Relaxed point defects in SnS (Cmcm)

Each is one defect in a periodic cell, named by the atoms that it adds and removes. Nearby atoms may have rearranged, and its site needn't be the most stable one. Unless it was free, the lattice is the bulk crystal's, which may come from another functional.

One interstitial O atom (OS24Sn24, charge -2), loosely relaxed in r2SCAN+rVV10:
49
Lattice="0 -11.5654 0 -6.0932 -5.7827 8.126 -6.0932 -5.7827 -8.126" pbc="T T T"
S -6.008 -13.425 -7.104
Sn -6.294 -15.971 -6.955
Sn -6.032 -7.176 -5.171
S -8.14 -15.453 -5.072
Sn -7.776 -12.925 -5.129
S -6.115 -9.743 -5.105
S -4.065 -3.939 -4.991
Sn -4.1 -9.815 -3.052
S -8.104 -19.174 -3.05
Sn -6.37 -15.908 -3.048
S -6.05 -13.365 -3.048
Sn -8.348 -10.168 -3.05
S -4.455 -7.25 -3.046
Sn -1.824 -7.446 -1.234
S -4.057 -3.939 -1.096
Sn -9.929 -18.779 -1.015
S -8.145 -15.455 -1.021
Sn -7.774 -12.928 -0.96
Sn -3.776 -12.928 -1.038
S -10.115 -9.783 -0.987
S -6.113 -9.751 -0.991
Sn -6.032 -7.184 -0.918
S -2.036 -10.01 -0.633
Sn -6.295 -15.975 0.849
S -2.003 -13.45 0.933
Sn -10.432 -15.945 0.985
S -10.163 -13.38 1.023
S -6.01 -13.429 1.011
Sn -8.403 -10.207 1.037
Sn -4.345 -10.165 1.035
S -4.07 -7.601 1.004
Sn -2.3 -4.424 0.987
S -8.102 -19.234 1.097
S -8.134 -15.796 2.662
S -4.019 -4.003 3.017
Sn -9.878 -18.71 3.07
Sn -3.837 -12.996 3.051
S -6.13 -9.697 3.122
Sn -5.798 -7.14 3.055
Sn -7.915 -13.226 3.268
S -8.095 -19.158 5.075
Sn -6.575 -15.84 5.081
O -8.225 -14.442 5.078
S -5.696 -13.325 5.079
Sn -8.374 -10.181 5.081
Sn -4.365 -10.15 5.076
S -3.986 -7.598 5.072
S -6.129 -9.699 7.032
Sn -5.79 -7.144 7.1

One interstitial O atom (OS24Sn24), loosely relaxed in r2SCAN+rVV10:
49
Lattice="0 -11.5654 0 -6.0932 -5.7827 8.126 -6.0932 -5.7827 -8.126" pbc="T T T"
Sn -6.489 -15.989 -7.204
S -5.956 -13.466 -7.006
S -8.196 -15.535 -5.09
Sn -7.787 -12.997 -5.079
S -6.147 -9.758 -5.096
Sn -5.774 -7.192 -5.094
S -4.024 -3.999 -5.002
S -3.997 -7.708 -3.052
S -8.111 -19.242 -3.05
Sn -6.504 -16.023 -3.046
S -6.069 -13.466 -3.048
Sn -4.403 -10.261 -3.049
Sn -8.496 -10.24 -3.049
Sn -2.541 -3.904 -3.046
Sn -1.711 -7.002 -1.264
S -2.085 -9.776 -1.053
S -4.018 -4.004 -1.09
Sn -9.877 -18.778 -1.05
S -8.2 -15.542 -1.001
Sn -7.789 -13.004 -1.014
S -10.181 -9.776 -0.989
S -6.148 -9.756 -0.996
Sn -5.767 -7.193 -0.997
Sn -3.873 -12.925 -0.786
S -5.958 -13.459 0.913
Sn -8.378 -10.225 0.937
S -8.099 -19.205 0.959
Sn -10.493 -15.964 0.972
S -10.108 -13.444 1.033
Sn -4.397 -10.178 1.045
S -4.006 -7.659 0.993
Sn -6.487 -15.986 1.095
S -2.008 -13.423 1.069
Sn -2.284 -4.445 1.088
Sn -9.957 -18.703 2.818
S -6.148 -9.698 3.007
Sn -5.725 -7.151 3.038
S -4.087 -3.99 3.02
S -8.176 -15.577 3.082
Sn -3.788 -12.989 3.084
Sn -7.838 -12.796 3.298
S -7.972 -18.983 5.074
Sn -6.533 -16.151 5.081
S -6.005 -13.655 5.068
O -7.705 -11.399 5.074
Sn -4.516 -10.235 5.071
S -4.017 -7.689 5.077
S -6.154 -9.702 7.143
Sn -5.735 -7.153 7.117
